Relaxed surfaces of AgZn2InS4 (I-4)

Miller indices refer to the conventional cell with roughly a = 5.6 Å, c = 11.1 Å. A slab's termination, or an adsorbate's site, needn't be the most stable one. Unless it was free, the lattice is the bulk crystal's, which may come from another functional.

A (102) slab (6 Ag, 6 In, 24 S and 12 Zn atoms), relaxed in r2SCAN with the first 16 atoms held:
48
Lattice="5.6085 0 0 0 15.7957 0 0 0 24.4766" pbc="T T F"
S 4.179 13.901 11.149
S 4.352 1.949 11.211
Zn 0 3.915 11.24
In 0 7.864 11.24
S 4.061 9.809 11.249
Ag 0 11.813 11.24
Zn 0 15.762 11.24
S 4.233 5.797 11.353
S 1.375 4.012 13.123
Ag 2.804 1.924 13.215
Zn 2.804 5.873 13.215
S 1.547 7.856 13.185
Zn 2.804 9.821 13.215
In 2.804 13.77 13.215
S 1.257 15.715 13.223
S 1.429 11.703 13.328
S 4.419 5.946 6.869
S 4.052 2.217 7.118
S 4.073 13.742 7.23
S 4.143 9.722 7.354
Ag 5.179 0.128 7.692
Zn 5.237 4.052 7.74
Zn 5.29 7.764 7.733
In 5.252 11.801 7.954
Ag 3.097 5.868 8.986
In 2.816 1.985 9.21
S 1.417 7.891 9.213
Zn 2.865 13.909 9.191
S 1.315 3.991 9.316
Zn 2.779 9.766 9.26
S 1.659 11.829 9.293
S 1.427 15.71 9.359
S 4.146 5.912 15.146
S 4.246 9.853 15.069
In 5.579 3.872 15.176
S 4.33 13.765 15.182
S 4.274 1.797 15.26
Zn 0.004 11.834 15.255
Zn 0.101 15.675 15.317
Ag 0.247 7.849 15.436
Zn 2.448 1.859 16.611
Zn 2.496 5.829 16.69
In 2.392 9.732 16.67
Ag 2.352 13.732 16.752
S 1.287 0.089 17.238
S 1.452 3.882 17.163
S 1.113 11.654 17.278
S 1.574 7.657 17.596

A (110) slab (6 Ag, 6 In, 24 S and 12 Zn atoms), relaxed in r2SCAN:
48
Lattice="7.9317 0 0 0 11.1212 0 0 0 26.2975" pbc="T T F"
S 4.043 10.145 6.813
S 0.167 4.447 6.902
Zn 0.07 2.615 8.027
Zn 3.96 0.718 8.256
In 3.89 8.535 8.519
Zn 0.029 5.58 8.778
S 5.956 1.686 8.928
S 1.837 1.339 9.03
S 5.985 7.011 9.12
S 1.912 7.084 9.182
Ag 3.895 5.621 9.594
Ag 7.435 11.035 9.666
S 7.868 4.228 10.924
Zn 6.035 2.736 10.995
S 3.934 9.508 10.955
In 1.898 2.694 11.094
S 4.041 3.938 11.328
Zn 2.042 8.101 11.257
In 5.958 8.086 11.349
S 0.106 9.446 11.354
S 6.105 1.236 12.855
S 1.857 1.239 13.124
Zn 0.015 10.945 13.124
Ag 3.986 10.984 13.123
Zn 3.951 5.384 13.173
Ag 7.911 5.423 13.175
S 2.109 6.799 13.173
S 5.793 6.796 13.442
In 5.939 2.526 14.948
S 3.86 3.885 14.944
Zn 1.924 2.541 15.041
S 7.857 9.499 14.97
In 2.068 8.254 15.204
S 0.032 3.947 15.342
Zn 5.863 8.296 15.302
S 4.029 9.789 15.374
Ag 4.463 5.474 16.631
Ag 0.071 0.061 16.703
S 2.054 1.523 17.116
S 5.913 1.451 17.178
S 2.129 6.899 17.268
S 5.941 7.247 17.369
Zn 3.936 0.019 17.519
In 0.075 2.975 17.778
Zn 0.006 6.278 18.042
Zn 3.896 8.176 18.271
S 3.798 10.008 19.395
S 7.855 4.584 19.485

A (103) slab (8 Ag, 8 In, 32 S and 16 Zn atoms), relaxed in r2SCAN with the first 22 atoms held:
64
Lattice="10.4671 0 0 3.0052 10.807 0 0 0 26.7703" pbc="T T F"
S 1.439 0.904 11.425
S 2.942 6.308 11.425
Zn 4.457 4.582 11.839
Zn 5.959 9.986 11.839
S 5.079 0.015 12.318
S 6.582 5.418 12.318
In 8.188 3.545 12.612
In 9.69 8.948 12.612
S 10.438 4.525 13.001
S 11.94 9.928 13.001
Ag 1.451 2.507 13.385
Ag 2.954 7.911 13.385
S 3.825 3.331 13.704
S 5.327 8.734 13.704
Zn 5.182 1.47 14.158
Zn 6.685 6.873 14.158
S 7.398 2.158 14.517
S 8.901 7.561 14.517
Zn 8.913 0.432 14.931
Zn 10.416 5.836 14.931
S 0.571 1.268 15.411
S 2.074 6.672 15.411
S 2.543 1.005 7.459
S 3.864 6.188 7.474
S 8.986 10.378 7.941
Ag 3.522 10.725 7.944
S 7.505 4.932 7.995
Zn 5.312 4.771 8.408
Zn 6.817 10.172 8.442
S 11.086 4.254 9.132
Zn 10.212 9.017 9.125
Zn 8.878 3.672 9.158
S 12.49 9.487 9.286
In 3.712 7.575 9.384
In 2.207 2.398 9.477
S 5.978 8.621 9.948
Ag 5.933 1.02 9.98
S 4.528 3.19 9.984
Ag 7.401 6.445 9.966
S 8.262 2.026 10.652
S 9.737 7.418 10.669
Zn 11.238 5.584 11.008
Zn 9.72 0.222 11.064
In 5.187 10.228 15.636
In 3.62 4.775 15.705
S 4.488 0.267 16.091
S 5.966 5.65 16.059
Ag 7.343 3.536 16.694
Ag 8.865 8.926 16.707
S 9.731 4.558 16.796
S 11.269 9.944 16.792
Zn 0.771 2.756 17.291
Zn 2.23 8.009 17.348
Zn 4.562 1.961 17.584
Zn 6.262 7.234 17.617
S 4.505 8.742 17.568
S 2.929 3.517 17.723
In 8.269 1.079 18.278
In 9.955 6.445 18.374
S 6.375 2.458 18.811
S 8 7.813 18.848
Ag 3.925 10.643 18.847
S 10.323 1.889 19.297
S 11.994 7.155 19.309

A (105) slab (5 Ag, 5 In, 20 S and 10 Zn atoms), relaxed in r2SCAN with the first 17 atoms held:
40
Lattice="5.6085 0 0 -2.8043 15.0837 0 0 0 26.0261" pbc="T T F"
Zn 2.804 13.502 10.818
S -1.375 8.95 11.144
Ag 2.804 4.657 11.335
S 4.352 0.254 11.57
In 0 10.895 11.852
S 1.375 6.613 12.071
Zn 0 2.05 12.369
S -1.547 12.68 12.623
Zn 2.804 8.288 12.886
S 4.233 3.736 13.212
Ag 0 14.527 13.403
S 1.547 10.124 13.637
In 0 5.682 13.92
S 1.375 1.4 14.139
Zn 2.804 11.92 14.437
S 4.061 7.467 14.691
Zn 2.804 3.075 14.953
S 3.846 2.124 7.91
Ag 5.444 0.405 8.123
S -1.385 14.007 9.034
Zn -0.552 3.505 9.256
S 4.182 5.565 9.308
In 2.69 0.9 9.733
Ag 2.708 10.295 9.984
S 1.131 11.996 9.959
S 1.227 2.83 10.587
Zn -0.357 6.915 10.622
S 1.324 13.539 15.319
Ag 0.197 9.18 15.642
S 1.432 4.836 15.777
In -0.049 0.372 15.872
Zn 2.43 6.834 16.14
S -1.437 11.134 16.169
S 4.215 2.344 16.764
Zn -0.112 12.816 17.179
Zn 2.757 0.989 17.523
S 1.484 8.202 17.622
In 2.28 10.493 17.632
S -1.559 14.621 17.879
S 1.142 12.11 18.914
